Relaxed crystal structures

DyRh2P2 (P4/nmm), relaxed in r2SCAN:
{"group": "P4/nmm", "origin": 2, "cell": {"a": 4.098, "c": 9.43}, "sites": [["Dy", "2c", 0.25, 0.25, 0.2583], ["Rh", "2a", 0.75, 0.25, 0], ["Rh", "2c", 0.25, 0.25, 0.6135], ["P", "2b", 0.75, 0.25, 0.5], ["P", "2c", 0.25, 0.25, 0.8603]]}
